Relaxed structures from a DFT study of interstitial He at the coherent twin boundary on (111) in SiC (F-43m)

They can include metastable forms and reference structures, such as a clean host or a free molecule. Learned potentials proposed many of the starting structures, and made any amorphous part.

A guest at one site (C168HeSi168), relaxed in r2SCAN:
337
Lattice="9.2414 -5.3355 0 0 10.671 0 0 0 35.2273" pbc="T T T"
C 4.622 -2.667 1.877
C 7.702 -2.667 1.877
C 0.001 0 1.877
C 3.082 0 1.877
C 6.162 0 1.877
C 1.541 2.668 1.877
C 4.622 2.668 1.877
C 7.702 2.668 1.877
C 0.001 5.336 1.877
C 3.082 5.336 1.877
C 6.162 5.336 1.877
C 1.541 8.004 1.877
Si 6.162 -3.557 2.504
Si 1.541 -0.889 2.504
Si 4.622 -0.889 2.504
Si 7.702 -0.889 2.504
Si 0.001 1.779 2.504
Si 3.082 1.779 2.504
Si 6.162 1.779 2.504
Si 1.541 4.447 2.504
Si 4.622 4.447 2.504
Si 7.702 4.447 2.504
Si 0.001 7.114 2.504
Si 3.082 7.114 2.504
C 6.162 -3.557 4.39
C 1.541 -0.889 4.391
C 4.622 -0.889 4.391
C 7.702 -0.889 4.39
C 0.001 1.779 4.391
C 3.082 1.779 4.391
C 6.162 1.779 4.391
C 1.541 4.447 4.391
C 4.622 4.447 4.391
C 7.702 4.447 4.39
C 0.001 7.114 4.39
C 3.082 7.114 4.39
Si 7.702 -4.446 5.017
Si 3.082 -1.778 5.017
Si 6.162 -1.778 5.017
Si 1.541 0.89 5.017
Si 4.622 0.89 5.017
Si 7.702 0.89 5.017
Si 0.001 3.557 5.017
Si 3.082 3.557 5.017
Si 6.162 3.557 5.017
Si 1.541 6.225 5.017
Si 4.622 6.225 5.017
Si 0.001 8.893 5.017
C 7.702 -4.446 6.903
C 3.082 -1.778 6.903
C 6.162 -1.778 6.903
C 1.541 0.889 6.903
C 4.622 0.889 6.903
C 7.703 0.89 6.903
C 0.001 3.557 6.903
C 3.082 3.558 6.903
C 6.162 3.557 6.903
C 1.541 6.226 6.903
C 4.622 6.226 6.903
C 0.001 8.893 6.903
Si 4.622 -2.667 7.535
Si 7.702 -2.668 7.535
Si 0 0 7.535
Si 3.082 0 7.535
Si 6.163 0 7.534
Si 1.541 2.668 7.535
Si 4.622 2.668 7.535
Si 7.702 2.668 7.535
Si 0.001 5.336 7.535
Si 3.082 5.337 7.534
Si 6.162 5.336 7.535
Si 1.541 8.004 7.535
C 4.622 -2.667 9.428
C 7.703 -2.668 9.428
C 3.082 0 9.427
C 6.164 -0.001 9.425
C 1.541 2.668 9.427
C 4.622 2.668 9.427
C 7.702 2.667 9.428
C 0.002 5.336 9.428
C 3.081 5.338 9.425
C 6.161 5.336 9.428
C 9.24 5.335 9.426
C 1.541 8.004 9.428
Si 1.539 0.888 10.049
Si 4.624 0.888 10.049
Si 3.081 3.56 10.049
Si 7.701 -4.447 10.053
Si 3.081 -1.778 10.053
Si 6.163 -1.779 10.053
Si 7.703 0.889 10.053
Si 0.001 3.557 10.054
Si 6.162 3.557 10.054
Si 1.541 6.226 10.053
Si 4.621 6.226 10.053
Si 0 8.892 10.053
C 3.081 -1.778 11.941
C 6.164 -1.779 11.94
C 1.537 0.887 11.933
C 4.626 0.887 11.933
C 7.704 0.888 11.94
C 0.001 3.557 11.941
C 3.081 3.562 11.933
C 6.161 3.557 11.941
C 9.24 3.556 11.94
C 1.541 6.227 11.94
C 4.621 6.227 11.94
C 7.7 6.224 11.94
Si 3.081 1.779 12.545
Si 6.162 -3.557 12.57
Si 9.24 -3.558 12.566
Si 4.624 -0.89 12.566
Si 7.702 -0.889 12.57
Si 6.164 1.777 12.566
Si 1.541 4.449 12.566
Si 4.621 4.449 12.566
Si 7.701 4.446 12.57
Si 0.001 7.114 12.57
Si 3.081 7.115 12.57
Si 1.538 9.781 12.566
C 3.081 1.779 14.409
C 6.162 -3.557 14.459
C 9.232 -3.558 14.454
C 4.627 -0.897 14.454
C 7.701 -0.889 14.459
C 6.171 1.778 14.454
C 7.702 4.447 14.459
C 1.537 4.456 14.454
C 4.625 4.455 14.454
C 0.001 7.114 14.459
C 3.081 7.113 14.459
C 1.535 9.774 14.454
Si 7.697 -2.666 15.089
Si 0 0 15.089
Si 3.081 -0.026 15.07
Si 6.162 0 15.089
Si 9.238 0.004 15.089
Si 1.518 2.681 15.07
Si 4.644 2.681 15.07
Si 7.706 2.669 15.089
Si 3.081 5.336 15.088
Si 6.165 5.339 15.089
Si 1.54 7.999 15.089
Si 4.623 7.999 15.089
He 3.081 1.778 16.346
C 7.694 -2.666 16.978
C 3.081 -0.047 16.995
C 6.17 -0.005 16.979
C 9.237 0.006 16.978
C 1.5 2.691 16.995
C 4.662 2.691 16.995
C 7.708 2.669 16.978
C 3.081 5.345 16.979
C 6.166 5.341 16.978
C 9.233 5.331 16.979
C 1.538 7.996 16.978
C 4.623 7.997 16.978
Si 7.699 -4.442 17.608
Si 6.159 -1.782 17.608
Si 9.222 -1.767 17.615
Si 1.519 0.877 17.626
Si 4.643 0.877 17.626
Si 7.703 0.893 17.607
Si 3.081 3.582 17.626
Si 6.181 3.569 17.615
Si 1.536 6.224 17.608
Si 4.625 6.224 17.607
Si 0.003 8.889 17.607
Si 3.081 8.869 17.615
C 7.702 -4.445 19.497
C 6.159 -1.779 19.497
C 9.235 -1.775 19.503
C 1.536 0.887 19.507
C 4.625 0.887 19.507
C 7.701 0.89 19.496
C 3.08 3.561 19.507
C 6.167 3.561 19.503
C 1.539 6.224 19.497
C 4.622 6.224 19.496
C 0.001 8.892 19.497
C 3.08 8.885 19.503
Si 6.161 -3.557 20.125
Si 9.238 -3.554 20.129
Si 4.62 -0.893 20.129
Si 7.698 -0.887 20.128
Si 3.08 1.778 20.126
Si 6.164 1.781 20.129
Si 1.536 4.447 20.129
Si 4.625 4.447 20.129
Si 7.705 4.448 20.128
Si 0 7.114 20.125
Si 3.08 7.11 20.128
Si 1.541 9.778 20.129
C 6.161 -3.557 22.013
C 9.24 -3.556 22.015
C 4.62 -0.891 22.015
C 7.699 -0.888 22.015
C 3.08 1.778 22.013
C 6.162 1.779 22.015
C 1.539 4.447 22.015
C 4.622 4.447 22.015
C 7.703 4.447 22.015
C 0 7.114 22.013
C 3.08 7.111 22.015
C 1.54 9.78 22.015
Si 7.7 -2.667 22.641
Si 0.001 0 22.642
Si 3.08 -0.001 22.641
Si 6.16 0 22.642
Si 9.24 0 22.641
Si 1.54 2.668 22.641
Si 4.621 2.668 22.641
Si 7.702 2.668 22.641
Si 3.08 5.334 22.642
Si 6.162 5.336 22.641
Si 1.54 8.002 22.641
Si 4.62 8.002 22.641
C 4.621 -2.668 24.527
C 7.701 -2.668 24.527
C 0 0 24.528
C 3.08 0 24.527
C 6.16 0 24.528
C 1.54 2.668 24.527
C 4.621 2.668 24.527
C 7.702 2.668 24.527
C -0.001 5.336 24.527
C 3.08 5.335 24.528
C 6.161 5.336 24.527
C 1.54 8.003 24.527
Si 7.701 -4.446 25.159
Si 3.08 -1.779 25.159
Si 6.161 -1.779 25.159
Si 1.54 0.889 25.159
Si 4.62 0.889 25.159
Si 7.701 0.889 25.159
Si 0 3.557 25.159
Si 3.08 3.557 25.159
Si 6.161 3.557 25.159
Si 1.54 6.224 25.159
Si 4.621 6.224 25.159
Si 0 8.892 25.159
C 7.701 -4.446 27.051
C 3.081 -1.779 27.051
C 6.161 -1.779 27.051
C 1.541 0.889 27.051
C 4.621 0.889 27.051
C 7.701 0.889 27.051
C 0 3.557 27.051
C 3.081 3.557 27.051
C 6.161 3.557 27.051
C 1.54 6.225 27.051
C 4.621 6.225 27.051
C 0 8.893 27.051
Si 4.621 -2.668 27.676
Si 7.701 -2.668 27.676
Si 0 0 27.676
Si 3.081 0 27.676
Si 6.161 0 27.676
Si 1.541 2.668 27.676
Si 4.621 2.668 27.676
Si 7.701 2.668 27.676
Si 0 5.335 27.676
Si 3.081 5.335 27.676
Si 6.161 5.335 27.676
Si 1.541 8.003 27.676
C 4.621 -2.668 29.562
C 7.702 -2.668 29.562
C 0 0 29.562
C 3.081 0 29.562
C 6.161 0 29.562
C 1.541 2.668 29.562
C 4.621 2.668 29.562
C 7.702 2.668 29.562
C 0 5.336 29.562
C 3.081 5.336 29.562
C 6.161 5.336 29.562
C 1.541 8.003 29.562
Si 6.161 -3.557 30.19
Si 1.541 -0.889 30.19
Si 4.621 -0.889 30.19
Si 7.702 -0.889 30.19
Si 0 1.779 30.19
Si 3.081 1.779 30.19
Si 6.161 1.779 30.19
Si 1.541 4.446 30.19
Si 4.621 4.446 30.19
Si 7.702 4.446 30.19
Si 0 7.114 30.19
Si 3.081 7.114 30.19
C 6.162 -3.557 32.076
C 1.541 -0.889 32.076
C 4.621 -0.889 32.076
C 7.702 -0.889 32.076
C 0.001 1.779 32.076
C 3.081 1.779 32.076
C 6.162 1.779 32.076
C 1.541 4.446 32.076
C 4.621 4.446 32.076
C 7.702 4.446 32.076
C 0.001 7.114 32.076
C 3.081 7.114 32.076
Si 7.702 -4.446 32.704
Si 3.081 -1.778 32.704
Si 6.162 -1.778 32.704
Si 1.541 0.889 32.704
Si 4.621 0.889 32.704
Si 7.702 0.889 32.704
Si 0.001 3.557 32.704
Si 3.081 3.557 32.704
Si 6.162 3.557 32.704
Si 1.541 6.225 32.704
Si 4.621 6.225 32.704
Si 0.001 8.893 32.704
C 7.702 -4.446 34.59
C 3.081 -1.778 34.59
C 6.162 -1.778 34.59
C 1.541 0.89 34.59
C 4.622 0.89 34.59
C 7.702 0.889 34.59
C 0.001 3.557 34.59
C 3.081 3.557 34.59
C 6.162 3.557 34.59
C 1.541 6.225 34.59
C 4.622 6.225 34.59
C 0.001 8.893 34.59
Si 4.622 -2.667 35.217
Si 7.702 -2.667 35.217
Si 0.001 0 35.217
Si 3.081 0 35.217
Si 6.162 0 35.217
Si 1.541 2.668 35.217
Si 4.622 2.668 35.217
Si 7.702 2.668 35.217
Si 0.001 5.336 35.217
Si 3.081 5.336 35.217
Si 6.162 5.336 35.217
Si 1.541 8.004 35.217
